Relaxed surfaces of Mo2TcSi (P42/mmc)

Miller indices refer to the conventional cell with roughly a = 4.8 Å, c = 4.8 Å. A slab's termination, or an adsorbate's site, needn't be the most stable one. Unless it was free, the lattice is the bulk crystal's, which may come from another functional.

A (100) slab (12 Mo, 6 Si and 6 Tc atoms), relaxed in r2SCAN with the first 8 atoms held:
24
Lattice="4.8407 0 0 0 4.8723 0 0 0 27.8925" pbc="T T F"
Si 2.42 0 12.131
Tc 0 1.218 12.131
Tc 0 3.654 12.131
Mo 2.42 2.436 13.34
Mo 1.21 0 14.551
Mo 3.631 0 14.551
Si 0 2.436 14.551
Mo 2.42 2.436 15.762
Si 2.42 0 7.363
Tc 0 1.178 7.578
Tc 0 3.694 7.578
Mo 2.42 2.436 8.229
Mo 1.222 0 9.775
Mo 3.618 0 9.775
Si 0 2.436 9.766
Mo 2.42 2.436 10.792
Si 2.42 0 16.983
Tc 0 1.231 16.996
Tc 0 3.641 16.996
Mo 2.42 2.436 18.212
Mo 1.188 0 19.339
Mo 3.653 0 19.339
Si 0 2.436 19.57
Mo 2.42 2.436 20.491

A (100) slab (24 Mo, 12 Si and 12 Tc atoms), relaxed in r2SCAN with the first 18 atoms held:
48
Lattice="6.8681 0 0 0.0447 6.868 0 0 0 29.1021" pbc="T T F"
Mo 3.434 0 12.131
Mo 0.022 3.434 12.131
Mo 6.016 0.858 13.341
Si 1.728 1.717 13.341
Mo 4.309 2.576 13.341
Mo 2.604 4.292 13.341
Si 5.185 5.151 13.341
Mo 0.897 6.01 13.341
Mo 3.434 0 14.552
Mo 0.022 3.434 14.552
Tc 0.864 0.858 15.762
Si 5.162 1.717 15.762
Tc 2.592 2.575 15.762
Tc 4.32 4.292 15.762
Si 1.751 5.151 15.762
Tc 6.049 6.009 15.762
Mo 3.434 0 16.971
Mo 0.022 3.434 16.971
Mo 3.434 0 7.482
Si 1.688 1.757 8.445
Si 5.225 5.111 8.445
Mo 6.011 0.823 8.671
Mo 4.274 2.572 8.671
Mo 2.639 4.296 8.671
Mo 0.902 6.045 8.671
Mo 0.022 3.434 9.504
Mo 3.434 0 9.725
Tc 0.886 0.859 10.948
Tc 2.591 2.554 10.948
Tc 4.322 4.314 10.948
Tc 6.027 6.009 10.948
Si 5.2 1.755 10.953
Si 1.713 5.113 10.953
Mo 6.01 0.879 18.142
Si 1.767 1.678 18.147
Mo 4.33 2.57 18.142
Mo 2.583 4.298 18.142
Si 5.146 5.19 18.147
Mo 0.903 5.989 18.142
Mo 0.022 3.434 19.389
Mo 3.434 0 19.614
Tc 0.829 0.854 20.399
Tc 2.597 2.61 20.399
Tc 4.315 4.258 20.399
Tc 6.083 6.014 20.399
Si 5.145 1.7 20.646
Si 1.768 5.168 20.646
Mo 0.022 3.434 21.616

A (110) slab (12 Mo, 6 Si and 6 Tc atoms), relaxed in r2SCAN:
24
Lattice="4.8723 0 0 0 6.8458 0 0 0 24.8487" pbc="T T F"
Si 2.436 1.664 7.488
Mo 0 1.221 8.167
Mo 2.436 5.85 8.254
Tc 1.227 3.396 9.164
Tc 3.645 3.396 9.164
Mo 0 6.01 9.617
Mo 2.436 0.729 9.865
Si 0 1.656 10.752
Si 2.436 5.129 10.75
Mo 0 4.331 11.542
Mo 2.436 2.571 11.605
Tc 1.218 6.834 12.424
Tc 3.654 6.834 12.424
Mo 0 2.571 13.243
Mo 2.436 4.331 13.307
Si 2.436 1.656 14.097
Si 0 5.129 14.099
Mo 0 0.729 14.984
Mo 2.436 6.01 15.232
Tc 1.209 3.396 15.684
Tc 3.663 3.396 15.684
Mo 0 5.85 16.594
Mo 2.436 1.221 16.681
Si 0 1.664 17.36

A (001) slab (24 Mo, 12 Si and 12 Tc atoms), relaxed in r2SCAN:
48
Lattice="6.8458 0 0 0 6.8458 0 0 0 29.1968" pbc="T T F"
Tc 0 0 7.622
Si 5.093 1.753 8.432
Si 1.753 5.093 8.432
Mo 2.553 0.824 8.66
Mo 0.824 2.553 8.66
Mo 6.022 4.293 8.66
Mo 4.293 6.022 8.66
Tc 3.423 3.423 9.393
Tc 0 0 9.838
Mo 4.298 0.854 10.971
Si 1.749 1.749 10.98
Mo 5.992 2.548 10.971
Mo 0.854 4.298 10.971
Si 5.097 5.097 10.98
Mo 2.548 5.992 10.971
Tc 3.423 3.423 11.975
Tc 0 0 12.282
Mo 2.562 0.858 13.397
Si 5.109 1.736 13.369
Mo 0.858 2.562 13.397
Mo 5.988 4.284 13.397
Si 1.736 5.109 13.369
Mo 4.284 5.988 13.397
Tc 3.423 3.423 14.501
Tc 0 0 14.696
Mo 4.281 0.861 15.8
Si 1.687 1.687 15.828
Mo 5.985 2.565 15.8
Mo 0.861 4.281 15.8
Si 5.159 5.159 15.828
Mo 2.565 5.985 15.8
Tc 3.423 3.423 16.915
Tc 0 0 17.222
Mo 2.569 0.875 18.226
Si 5.171 1.674 18.217
Mo 0.875 2.569 18.226
Mo 5.971 4.277 18.226
Si 1.674 5.171 18.217
Mo 4.277 5.971 18.226
Tc 3.423 3.423 19.359
Tc 0 0 19.804
Mo 4.247 0.87 20.537
Mo 5.976 2.599 20.537
Mo 0.87 4.247 20.537
Mo 2.599 5.976 20.537
Si 1.67 1.67 20.765
Si 5.176 5.176 20.765
Tc 3.423 3.423 21.575

A (211) slab (24 Mo, 12 Si and 12 Tc atoms), relaxed in r2SCAN:
48
Lattice="6.8681 0 0 -0.0447 8.4025 0 0 0 25.4614" pbc="T T F"
Mo 2.768 3.755 7.509
Tc 0.654 7.891 7.564
Mo 3.377 0.634 7.795
Si 5.248 2.754 7.8
Mo 6.83 4.865 7.803
Si 5.004 6.933 7.827
Mo 1.033 2.247 8.265
Tc 2.376 6.41 8.342
Mo 6.113 0.716 9.241
Tc 4.163 4.925 9.325
Mo 3.482 2.017 9.718
Mo 6.788 6.21 9.734
Si 1.674 4.202 9.795
Si 1.707 8.397 9.8
Tc 5.947 3.492 10.255
Mo 4.323 7.707 10.285
Tc 0.871 2.118 11.217
Mo 2.565 6.317 11.264
Si 5.183 1.384 11.725
Mo 3.432 3.491 11.752
Si 5.145 5.58 11.763
Mo -0.017 7.69 11.752
Tc 2.611 0.696 12.219
Mo 0.848 4.901 12.225
Mo 6.02 3.465 13.236
Tc 4.257 7.671 13.242
Mo 0.017 0.676 13.709
Si 1.724 2.786 13.698
Mo 3.436 4.875 13.71
Si 1.685 6.983 13.736
Mo 4.303 2.049 14.198
Tc 5.997 6.248 14.244
Mo 2.545 0.659 15.176
Tc 0.921 4.874 15.207
Mo 0.081 2.156 15.727
Si 5.194 4.164 15.666
Mo 3.386 6.35 15.743
Si 5.116 8.372 15.661
Tc 2.706 3.441 16.136
Mo 0.756 7.65 16.22
Tc 4.492 1.956 17.12
Mo 5.835 6.119 17.196
Si 1.865 1.433 17.634
Mo 0.038 3.502 17.658
Si 1.62 5.612 17.662
Mo 3.491 7.732 17.666
Tc 6.214 0.476 17.897
Mo 4.1 4.611 17.952

A (101) slab (12 Mo, 6 Si and 6 Tc atoms), relaxed in r2SCAN with the first 10 atoms held:
24
Lattice="4.8407 0 0 0 6.8681 0 0 0 24.882" pbc="T T F"
Si 2.42 0.045 10.724
Si 0 3.479 10.724
Tc 0 0.909 11.582
Mo 2.42 2.625 11.583
Mo 1.21 5.207 12.441
Mo 3.631 5.207 12.441
Mo 2.42 0.92 13.299
Tc 0 2.637 13.299
Si 0 0.067 14.158
Si 2.42 3.501 14.158
Si 0 6.768 7.495
Mo 2.42 6.277 8.146
Tc 0 4.153 8.32
Mo 1.197 1.738 9.093
Mo 3.644 1.738 9.093
Mo 2.42 4.367 9.696
Tc 0 5.96 9.872
Mo 2.42 5.966 15.016
Tc 0 4.339 15.22
Mo 1.225 1.79 15.782
Mo 3.616 1.79 15.782
Tc 0 6.382 16.645
Mo 2.42 4.29 16.653
Si 2.42 0.013 17.402

A (210) slab (40 Mo, 20 Si and 20 Tc atoms), relaxed in r2SCAN:
80
Lattice="4.8723 0 0 0 21.6483 0 0 0 25.4041" pbc="T T F"
Si 0 19.445 7.522
Mo 0 2.363 8.018
Mo 0 13.156 8.036
Mo 2.436 19.858 8.241
Si 2.436 11.905 8.272
Si 2.436 1.118 8.358
Mo 2.436 3.706 8.353
Mo 2.436 9.075 8.417
Mo 2.436 14.544 8.388
Tc 1.179 6.502 8.635
Tc 3.693 6.502 8.635
Tc 1.191 17.389 8.613
Tc 3.682 17.389 8.613
Mo 0 0.148 8.856
Mo 0 10.994 8.898
Si 0 4.36 9.44
Si 0 15.21 9.399
Mo 0 8.708 9.851
Mo 0 19.56 10.083
Mo 2.436 21.045 10.409
Mo 2.436 4.803 10.527
Mo 2.436 10.267 10.456
Mo 2.436 15.646 10.528
Tc 1.224 2.175 10.573
Tc 3.648 2.175 10.573
Si 2.436 7.566 10.59
Tc 1.221 13.004 10.557
Tc 3.651 13.004 10.557
Si 2.436 18.42 10.614
Mo 0 6.564 11.142
Mo 0 17.363 11.147
Si 0 0.029 11.563
Si 0 10.813 11.552
Mo 0 4.359 12.162
Mo 0 15.165 12.168
Mo 2.436 0.538 12.66
Si 2.436 3.247 12.702
Mo 2.436 5.956 12.744
Tc 1.22 8.653 12.662
Tc 3.652 8.653 12.662
Mo 2.436 11.364 12.673
Si 2.436 14.071 12.702
Mo 2.436 16.778 12.732
Tc 1.22 19.49 12.742
Tc 3.652 19.49 12.742
Mo 0 2.135 13.242
Mo 0 12.978 13.236
Si 0 6.465 13.841
Si 0 17.329 13.852
Mo 0 10.78 14.257
Mo 0 21.579 14.262
Tc 1.224 4.32 14.831
Tc 3.648 4.32 14.831
Si 2.436 9.723 14.79
Tc 1.221 15.138 14.847
Tc 3.651 15.138 14.847
Si 2.436 20.576 14.814
Mo 2.436 1.691 14.878
Mo 2.436 12.497 14.877
Mo 2.436 17.876 14.948
Mo 2.436 7.097 14.995
Mo 0 8.583 15.322
Mo 0 19.435 15.553
Si 0 2.135 15.965
Si 0 12.933 16.005
Mo 0 6.346 16.548
Mo 0 17.148 16.507
Tc 1.191 10.754 16.791
Tc 3.682 10.754 16.791
Tc 1.179 21.641 16.769
Tc 3.693 21.641 16.769
Si 2.436 5.377 17.046
Mo 2.436 13.598 17.016
Mo 2.436 19.067 16.987
Mo 2.436 2.789 17.051
Si 2.436 16.237 17.133
Mo 2.436 8.285 17.164
Mo 0 4.132 17.386
Mo 0 14.987 17.368
Si 0 8.698 17.882

A (201) slab (40 Mo, 20 Si and 20 Tc atoms), relaxed in r2SCAN:
80
Lattice="4.8407 0 0 0 21.7613 0 0 0 25.4181" pbc="T T F"
Si 0 1.056 7.551
Tc 0 7.453 8.13
Tc 0 18.31 8.111
Mo 2.42 0.629 8.261
Si 2.42 8.788 8.293
Si 2.42 19.64 8.335
Mo 2.42 6.15 8.417
Mo 2.42 11.569 8.428
Mo 2.42 17.04 8.357
Mo 1.168 3.196 8.546
Mo 3.672 3.196 8.546
Mo 1.181 14.15 8.561
Mo 3.66 14.15 8.561
Tc 0 20.558 8.852
Tc 0 9.664 8.969
Si 0 5.411 9.412
Si 0 16.302 9.453
Tc 0 11.969 9.87
Tc 0 1.046 10.09
Mo 2.42 21.275 10.448
Mo 2.42 4.947 10.502
Mo 2.42 10.377 10.461
Mo 2.42 15.861 10.509
Si 2.42 2.171 10.587
Mo 1.215 7.651 10.587
Mo 3.625 7.651 10.587
Si 2.42 13.108 10.585
Mo 1.214 18.533 10.585
Mo 3.627 18.533 10.585
Tc 0 14.133 11.146
Tc 0 3.269 11.154
Si 0 9.858 11.589
Si 0 20.717 11.574
Tc 0 5.473 12.142
Tc 0 16.335 12.15
Mo 1.219 1.125 12.743
Mo 3.621 1.125 12.743
Mo 2.42 3.837 12.723
Si 2.42 6.573 12.709
Mo 2.42 9.31 12.695
Mo 1.219 12.021 12.675
Mo 3.621 12.021 12.675
Mo 2.42 14.744 12.729
Si 2.42 17.454 12.709
Mo 2.42 20.164 12.69
Tc 0 7.674 13.276
Tc 0 18.574 13.268
Si 0 3.289 13.829
Si 0 14.191 13.844
Tc 0 9.878 14.264
Tc 0 20.776 14.272
Si 2.42 0.039 14.833
Mo 1.215 5.496 14.831
Mo 3.625 5.496 14.831
Si 2.42 10.976 14.832
Mo 1.214 16.376 14.834
Mo 3.627 16.376 14.834
Mo 2.42 8.199 14.916
Mo 2.42 19.047 14.909
Mo 2.42 2.77 14.957
Mo 2.42 13.633 14.97
Tc 0 12.101 15.328
Tc 0 1.177 15.548
Si 0 7.736 16.006
Si 0 18.606 15.965
Tc 0 3.482 16.449
Tc 0 14.35 16.567
Mo 1.168 9.951 16.873
Mo 3.672 9.951 16.873
Mo 1.181 20.758 16.857
Mo 3.66 20.758 16.857
Mo 2.42 1.578 16.99
Mo 2.42 6.997 17.001
Si 2.42 4.359 17.125
Si 2.42 15.268 17.084
Mo 2.42 17.868 17.061
Mo 2.42 12.518 17.157
Tc 0 5.694 17.288
Tc 0 16.598 17.307
Si 0 12.091 17.867

A (102) slab (40 Mo, 20 Si and 20 Tc atoms), relaxed in r2SCAN:
80
Lattice="4.8407 0 0 0 21.6766 0 0 0 25.4605" pbc="T T F"
Si 2.42 0.004 7.533
Mo 2.42 4.621 8.005
Mo 2.42 15.408 8.03
Tc 0 0.411 8.313
Si 0 14.089 8.292
Si 0 3.254 8.366
Tc 0 5.803 8.397
Tc 0 16.668 8.422
Tc 0 11.352 8.5
Mo 1.223 19.57 8.549
Mo 3.618 19.57 8.549
Mo 1.217 8.632 8.552
Mo 3.623 8.632 8.552
Mo 2.42 2.313 8.878
Mo 2.42 13.181 8.896
Si 2.42 6.545 9.514
Si 2.42 17.402 9.466
Mo 2.42 10.879 9.841
Mo 2.42 0.108 10.098
Tc 0 1.596 10.478
Tc 0 6.983 10.546
Tc 0 12.481 10.507
Tc 0 17.843 10.532
Mo 1.208 4.348 10.597
Mo 3.632 4.348 10.597
Si 0 9.729 10.579
Mo 1.206 15.19 10.589
Mo 3.635 15.19 10.589
Si 0 20.627 10.619
Mo 2.42 8.762 11.12
Mo 2.42 19.575 11.141
Si 2.42 2.197 11.633
Si 2.42 13.004 11.589
Mo 2.42 6.548 12.2
Mo 2.42 17.375 12.195
Tc 0 2.732 12.707
Si 0 5.447 12.73
Mo 1.206 10.866 12.677
Mo 3.635 10.866 12.677
Tc 0 13.579 12.726
Si 0 16.286 12.73
Tc 0 18.992 12.734
Mo 1.206 0.029 12.784
Mo 3.635 0.029 12.784
Tc 0 8.163 12.754
Mo 2.42 4.347 13.261
Mo 2.42 15.196 13.266
Si 2.42 8.697 13.827
Si 2.42 19.567 13.872
Mo 2.42 2.133 14.34
Mo 2.42 12.996 14.32
Si 0 11.945 14.842
Si 0 1.165 14.881
Tc 0 3.912 14.915
Mo 1.208 6.547 14.863
Mo 3.632 6.547 14.863
Tc 0 14.729 14.928
Mo 1.206 17.382 14.871
Mo 3.635 17.382 14.871
Tc 0 9.299 14.983
Tc 0 20.091 14.954
Mo 2.42 10.787 15.363
Mo 2.42 0.016 15.62
Si 2.42 4.35 15.946
Si 2.42 15.17 15.994
Mo 2.42 8.582 16.583
Mo 2.42 19.391 16.564
Mo 1.217 2.263 16.909
Mo 3.623 2.263 16.909
Mo 1.223 13.002 16.912
Mo 3.618 13.002 16.912
Tc 0 15.904 17.039
Tc 0 21.22 16.96
Tc 0 5.092 17.064
Si 0 7.641 17.095
Tc 0 10.484 17.148
Si 0 18.482 17.169
Mo 2.42 17.163 17.431
Mo 2.42 6.274 17.455
Si 2.42 10.891 17.928

A (112) slab (24 Mo, 12 Si and 12 Tc atoms), relaxed in r2SCAN:
48
Lattice="6.8458 0 0 0 8.4026 0 0 0 25.4957" pbc="T T F"
Mo 2.727 0.884 7.491
Mo 0.696 5.085 7.491
Tc 0.029 2.066 7.841
Si 5.052 4.184 7.823
Tc 3.394 6.267 7.841
Si 5.217 8.386 7.823
Mo 2.406 3.654 8.296
Mo 1.017 7.856 8.296
Mo 4.192 2.141 9.255
Mo 6.077 6.342 9.255
Si 1.708 1.432 9.794
Tc 6.796 3.446 9.769
Si 1.715 5.633 9.794
Tc 3.473 7.648 9.769
Mo 5.939 0.75 10.29
Mo 4.33 4.952 10.29
Mo 2.57 3.555 11.256
Mo 0.853 7.756 11.256
Si 5.13 2.848 11.747
Si 5.139 7.049 11.747
Tc 3.413 0.74 11.759
Tc 0.01 4.941 11.759
Mo 0.855 2.151 12.244
Mo 2.568 6.352 12.244
Mo 5.991 0.748 13.251
Mo 4.277 4.949 13.251
Si 1.716 0.05 13.748
Tc 3.433 2.158 13.737
Si 1.707 4.252 13.748
Tc 6.836 6.36 13.737
Mo 5.993 3.545 14.24
Mo 4.276 7.746 14.24
Mo 0.907 2.148 15.206
Mo 2.516 6.349 15.206
Si 5.138 1.466 15.702
Tc 3.373 3.653 15.726
Si 5.131 5.668 15.702
Tc 0.05 7.855 15.726
Mo 2.654 0.758 16.24
Mo 0.769 4.959 16.24
Mo 5.829 3.445 17.199
Mo 4.439 7.646 17.199
Tc 6.816 0.833 17.655
Si 1.629 2.915 17.673
Tc 3.452 5.034 17.655
Si 1.794 7.116 17.673
Mo 4.119 2.015 18.005
Mo 6.15 6.216 18.005

A (111) slab (32 Mo, 16 Si and 16 Tc atoms), relaxed in r2SCAN:
64
Lattice="6.8458 0 0 0 11.9089 0 0 0 25.784" pbc="T T F"
Tc 3.5 0.714 7.546
Mo 5.663 2.607 7.493
Mo 6.18 11.604 7.477
Si 1.73 10.86 8.035
Si 5.032 5.021 8.056
Mo 0.726 1.605 8.616
Mo 1.09 4.483 8.748
Mo 4.435 10.527 8.705
Tc 3.406 2.817 8.782
Mo 4.199 7.573 8.755
Tc 6.777 8.923 8.76
Si 1.667 7.019 9.386
Si 5.165 1.026 9.51
Mo 5.915 6.55 10.013
Mo 2.47 0.538 10.126
Mo 6.073 3.628 10.054
Tc 3.43 4.955 10.101
Mo 2.613 9.469 10.059
Tc 0.061 10.874 10.129
Si 1.708 3.027 10.805
Si 5.124 8.961 10.801
Tc 0.006 1.041 11.506
Mo 4.299 2.568 11.505
Mo 0.864 5.56 11.496
Tc 3.394 6.965 11.492
Mo 0.896 8.48 11.494
Mo 4.245 11.478 11.488
Si 5.148 5.036 12.166
Si 1.727 10.957 12.211
Mo 2.585 1.57 12.9
Tc 0.017 3.067 12.881
Mo 2.549 4.539 12.897
Mo 5.972 7.498 12.887
Tc 3.44 8.97 12.903
Mo 6.008 10.467 12.884
Si 5.15 1.081 13.573
Si 1.725 7.001 13.618
Mo 0.822 0.559 14.296
Mo 4.318 3.558 14.29
Tc 6.817 5.073 14.292
Mo 4.286 6.478 14.288
Mo 0.876 9.469 14.279
Tc 3.429 10.996 14.278
Si 1.701 3.076 14.983
Si 5.131 9.01 14.979
Tc 3.484 1.164 15.654
Mo 6.036 2.568 15.725
Tc 0.007 7.082 15.683
Mo 2.65 8.41 15.73
Mo 5.893 11.5 15.658
Mo 2.493 5.488 15.771
Si 1.742 11.011 16.274
Si 5.09 5.019 16.398
Tc 3.354 3.115 17.024
Mo 0.777 4.465 17.029
Mo 4.513 7.555 17.036
Tc 6.829 9.22 17.002
Mo 1.013 1.511 17.079
Mo 4.149 10.433 17.168
Si 5.153 1.178 17.749
Si 1.609 7.017 17.728
Tc 0.077 11.324 18.238
Mo 2.757 0.434 18.307
Mo 2.24 9.431 18.291

A (221) slab (56 Mo, 28 Si and 28 Tc atoms), relaxed in r2SCAN:
112
Lattice="10.8807 0 0 -4.3072 12.9964 0 0 0 25.8839" pbc="T T F"
Mo 3.896 10.895 7.421
Mo 6.139 4.513 7.513
Si 6.45 11.168 7.509
Tc 5.312 1.816 8.014
Tc 3.09 8.405 7.975
Mo 1.036 10.433 8.128
Mo 9.762 0.81 8.162
Si 1.089 2.27 8.165
Mo 3.279 3.94 8.166
Mo 7.522 7.412 8.181
Si -1.066 8.713 8.165
Tc 7.503 2.405 8.655
Tc 5.334 8.989 8.66
Mo 5.003 6.095 8.803
Mo -2.578 12.432 8.84
Mo 2.831 12.526 8.79
Si 2.218 6.154 8.929
Si 0.058 12.646 8.926
Mo -0.467 6.021 8.959
Tc 9.721 3.207 9.413
Tc 7.593 9.767 9.422
Mo 7.718 5.313 9.521
Mo 3.262 2.091 9.668
Mo 1.11 8.612 9.657
Mo 5.476 11.858 9.727
Si 5.445 3.645 9.783
Si 3.279 10.153 9.814
Tc 1.03 3.963 10.142
Tc -1.1 10.463 10.178
Mo 0.673 1.013 10.422
Mo 6.026 1.018 10.532
Mo 3.863 7.523 10.545
Mo -1.519 7.558 10.491
Si 8.721 1.076 10.559
Si 6.587 7.545 10.561
Tc 3.262 4.723 10.929
Tc 1.116 11.227 10.951
Mo 3.299 0.194 11.327
Mo 7.66 3.522 11.299
Si -1.037 5.09 11.343
Mo 1.153 6.709 11.306
Mo 5.494 9.972 11.348
Si -3.209 11.585 11.338
Tc 5.473 5.414 11.724
Tc 3.314 11.922 11.755
Mo -0.496 2.503 12.122
Mo 4.946 2.515 12.114
Si 2.216 2.552 12.106
Si 0.061 9.037 12.134
Mo 2.781 9.015 12.134
Mo -2.678 9.036 12.17
Tc 7.671 6.126 12.498
Tc 5.504 12.649 12.553
Si 5.469 0.009 12.942
Mo 7.658 1.648 12.922
Mo 1.124 4.903 12.935
Si 3.315 6.508 12.942
Mo 5.506 8.113 12.949
Mo -1.028 11.367 12.962
Tc 1.126 0.366 13.331
Tc -1.041 6.889 13.386
Si 6.569 3.979 13.75
Mo 9.308 3.979 13.714
Mo 3.849 4 13.75
Mo 1.684 10.5 13.77
Si 4.414 10.463 13.778
Mo 7.126 10.512 13.762
Tc 3.316 1.093 14.129
Tc 1.157 7.601 14.16
Si 9.839 1.431 14.546
Mo 1.136 3.043 14.536
Si 7.667 7.925 14.541
Mo 5.477 6.306 14.578
Mo -1.03 9.493 14.585
Mo 3.331 12.821 14.557
Tc 5.514 1.788 14.932
Tc 3.368 8.292 14.955
Si 0.043 5.471 15.322
Mo 2.767 5.493 15.339
Si -2.091 11.939 15.325
Mo 8.148 5.458 15.393
Mo 0.604 11.997 15.351
Mo 5.957 12.002 15.461
Tc 7.73 2.552 15.706
Tc 5.6 9.052 15.742
Si 3.351 2.862 16.07
Si 1.185 9.37 16.101
Mo 1.154 1.157 16.157
Mo 5.52 4.403 16.226
Mo 3.368 10.924 16.216
Mo -1.088 7.702 16.363
Tc -0.963 3.248 16.462
Tc -3.091 9.808 16.471
Mo 7.097 6.994 16.925
Si 6.572 0.369 16.958
Mo 9.208 0.583 17.044
Si 4.411 6.861 16.955
Mo 3.799 0.489 17.094
Mo 1.627 6.92 17.081
Tc 1.296 4.026 17.224
Tc -0.874 10.61 17.229
Si 7.696 4.302 17.719
Mo -0.892 5.603 17.703
Mo 3.351 9.075 17.718
Si 5.541 10.745 17.719
Mo -3.132 12.205 17.722
Mo 5.594 2.583 17.755
Tc 3.54 4.61 17.909
Tc 1.318 11.2 17.87
Si 0.18 1.847 18.375
Mo 0.491 8.503 18.371
Mo 2.734 2.12 18.463

A (212) slab (56 Mo, 28 Si and 28 Tc atoms), relaxed in r2SCAN:
112
Lattice="10.8241 0 0 4.3297 13.0361 0 0 0 25.9084" pbc="T T F"
Mo 10.27 0.76 7.432
Si 7.687 1.076 7.432
Mo 4.765 0.787 7.515
Mo 4.625 11.272 7.886
Mo 2.375 4.675 7.963
Tc 2.284 0.41 8.137
Tc 8.693 3.622 8.228
Si 6.572 4.996 8.238
Si 8.556 11.453 8.196
Tc 4.099 6.886 8.288
Tc 10.865 10.184 8.305
Mo 10.982 5.243 8.592
Mo 13.141 11.827 8.569
Mo 11.354 2.389 8.808
Mo 13.459 8.89 8.839
Mo 5.926 2.402 8.856
Si 3.303 2.5 8.921
Mo 8.055 8.942 8.94
Si 5.431 8.983 8.961
Mo 10.883 12.575 9.317
Mo 8.778 6.126 9.364
Tc 10.804 8.18 9.62
Tc 8.657 1.676 9.694
Tc 4.404 4.907 9.694
Si 12.924 6.519 9.733
Tc 6.408 11.483 9.652
Si 4.325 13.005 9.808
Mo 6.555 6.814 10.113
Mo 4.372 0.244 10.204
Mo 1.642 3.871 10.541
Si 9.781 3.922 10.526
Mo 3.727 10.356 10.506
Mo 9.109 10.385 10.529
Mo 7.013 3.9 10.553
Si 11.901 10.418 10.563
Mo 2.192 1.041 10.949
Mo 4.359 7.537 10.957
Si 6.502 1.376 11.308
Tc 4.351 3.029 11.322
Tc 10.833 6.319 11.326
Si 8.65 7.911 11.326
Tc 6.459 9.568 11.334
Tc 12.999 12.815 11.342
Mo 13 8.256 11.736
Mo 10.831 1.753 11.751
Si 5.427 5.365 12.144
Mo 8.133 5.353 12.149
Mo 4.859 11.857 12.146
Si 7.558 11.865 12.145
Mo 2.708 5.352 12.152
Mo 10.3 11.867 12.153
Mo 8.66 2.479 12.541
Mo 10.817 8.979 12.541
Tc 10.822 4.47 12.93
Tc 6.511 7.724 12.947
Tc 4.331 1.188 12.978
Si 2.165 2.829 12.954
Si 4.33 9.347 12.954
Tc 12.973 10.97 12.961
Mo 6.494 3.179 13.367
Mo 8.666 9.715 13.368
Mo 1.621 0.306 13.757
Mo 7.021 0.304 13.759
Si 9.726 0.293 13.764
Mo 3.8 6.837 13.762
Mo 9.184 6.827 13.755
Si 11.925 6.829 13.763
Mo 4.323 3.905 14.157
Mo 6.483 10.438 14.172
Tc 10.803 2.628 14.586
Si 8.652 4.282 14.6
Tc 6.484 5.879 14.566
Tc 13.024 9.126 14.574
Si 10.833 10.783 14.583
Tc 8.65 12.375 14.583
Mo 2.137 4.617 14.96
Mo 4.3 11.157 14.951
Si 7.582 8.276 15.345
Si 5.373 1.736 15.382
Mo 2.688 1.787 15.367
Mo 8.141 1.758 15.355
Mo 4.933 8.338 15.402
Mo 10.375 8.309 15.379
Mo 10.782 5.414 15.705
Mo 12.928 11.88 15.796
Si 4.335 5.689 16.1
Tc 10.75 0.751 16.214
Tc 6.496 3.981 16.214
Si 6.56 12.175 16.176
Tc 13.075 7.211 16.256
Tc 8.68 10.514 16.289
Mo 10.706 12.568 16.544
Mo 8.601 6.119 16.591
Si 3.228 9.711 16.948
Si 11.851 3.158 16.987
Mo 11.429 9.752 16.968
Mo 3.8 3.269 17.1
Mo 9.228 3.256 17.052
Mo 6.024 9.804 17.07
Mo 4.172 0.415 17.316
Mo 6.343 6.867 17.34
Tc 8.618 8.51 17.604
Tc 4.561 11.808 17.62
Si 8.582 0.662 17.671
Tc 6.461 2.036 17.68
Si 10.928 7.241 17.712
Tc 2.045 5.248 17.771
Mo 1.954 0.983 17.946
Mo 4.034 7.422 18.022
Mo 10.389 4.871 18.394
Si 7.467 4.582 18.477
Mo 4.883 4.898 18.477
